Relaxed crystal structures

K3MnF6 (P21/c), relaxed in r2SCAN+U:
{"group": "P2_1/n", "cell": {"a": 6.066, "b": 6.388, "c": 8.505, "beta": 90.54}, "sites": [["Mn", "2a", 0, 0, 0], ["K", "2d", 0, 0, 0.5], ["K", "4e", 0.5188, 0.9464, 0.2481], ["F", "4e", 0.0932, 0.0433, 0.2068], ["F", "4e", 0.749, 0.1692, 0.0358], ["F", "4e", 0.1782, 0.264, 0.9321]]}

K2LiMnF6 (C2/m), relaxed in r2SCAN+U:
{"group": "C2/m", "cell": {"a": 10.025, "b": 5.609, "c": 9.959, "beta": 109.31}, "sites": [["K", "4i", 0.1359, 0, 0.3822], ["K", "4i", 0.2763, 0, 0.8486], ["Li", "4i", 0.4132, 0, 0.2126], ["Mn", "2a", 0, 0, 0], ["Mn", "2d", 0, 0.5, 0.5], ["F", "4i", 0.2162, 0, 0.1169], ["F", "4i", 0.3798, 0, 0.6325], ["F", "8j", 0.0317, 0.2352, 0.8815], ["F", "8j", 0.1102, 0.2687, 0.621]]}

K2CuMnF6 (P4/m), relaxed in r2SCAN+U:
{"group": "P4/m", "cell": {"a": 5.774, "c": 8.294}, "sites": [["Mn", "1a", 0, 0, 0], ["Mn", "1b", 0, 0, 0.5], ["Cu", "1c", 0.5, 0.5, 0], ["Cu", "1d", 0.5, 0.5, 0.5], ["K", "4i", 0, 0.5, 0.2453], ["F", "4j", 0.2546, 0.2402, 0], ["F", "4k", 0.2566, 0.258, 0.5], ["F", "2g", 0, 0, 0.2541], ["F", "2h", 0.5, 0.5, 0.2303]]}

KLi2MnF6 (P-1), relaxed in r2SCAN+U:
{"group": "P-1", "cell": {"a": 5.517, "b": 5.099, "c": 9.592, "alpha": 99.46, "beta": 92.34, "gamma": 110.31}, "sites": [["Mn", "1a", 0, 0, 0], ["Mn", "1h", 0.5, 0.5, 0.5], ["K", "2i", 0.069, 0.7241, 0.3284], ["Li", "2i", 0.4007, 0.7025, -0.0409], ["Li", "2i", 0.6314, -0.018, 0.2306], ["F", "2i", 0.3385, -0.03, 0.118], ["F", "2i", -0.1195, 0.2579, 0.152], ["F", "2i", 0.7073, 0.6969, 0.083], ["F", "2i", 0.1697, 0.2809, 0.4299], ["F", "2i", 0.6178, 0.2318, 0.4122], ["F", "2i", 0.5426, 0.6653, 0.3438]]}

KLi2MnF6 (P2/m), relaxed in r2SCAN+U:
{"group": "P2/m", "cell": {"a": 6.477, "b": 7.775, "c": 5.127, "beta": 102.95}, "sites": [["Mn", "1a", 0, 0, 0], ["Mn", "1h", 0.5, 0.5, 0.5], ["K", "1d", 0.5, 0, 0], ["K", "1b", 0, 0.5, 0], ["Li", "4o", 0.1902, 0.212, 0.458], ["F", "2m", 0.2628, 0, 0.3421], ["F", "4o", 0.906, 0.1956, 0.2299], ["F", "4o", 0.3938, 0.3319, 0.2622], ["F", "2n", 0.2437, 0.5, 0.5867]]}

KLi2MnF6 (R-3), relaxed in r2SCAN+U:
{"group": "R-3", "cell": {"a": 5.361, "c": 29.324}, "sites": [["Mn", "3a", 0, 0, 0], ["Mn", "3b", 0, 0, 0.5], ["K", "6c", 0, 0, 0.1172], ["Li", "6c", 0, 0, 0.2699], ["Li", "6c", 0, 0, 0.3773], ["F", "18f", 0.3282, 1.0101, 0.0425], ["F", "18f", 0.1485, 0.8305, 0.4644]]}
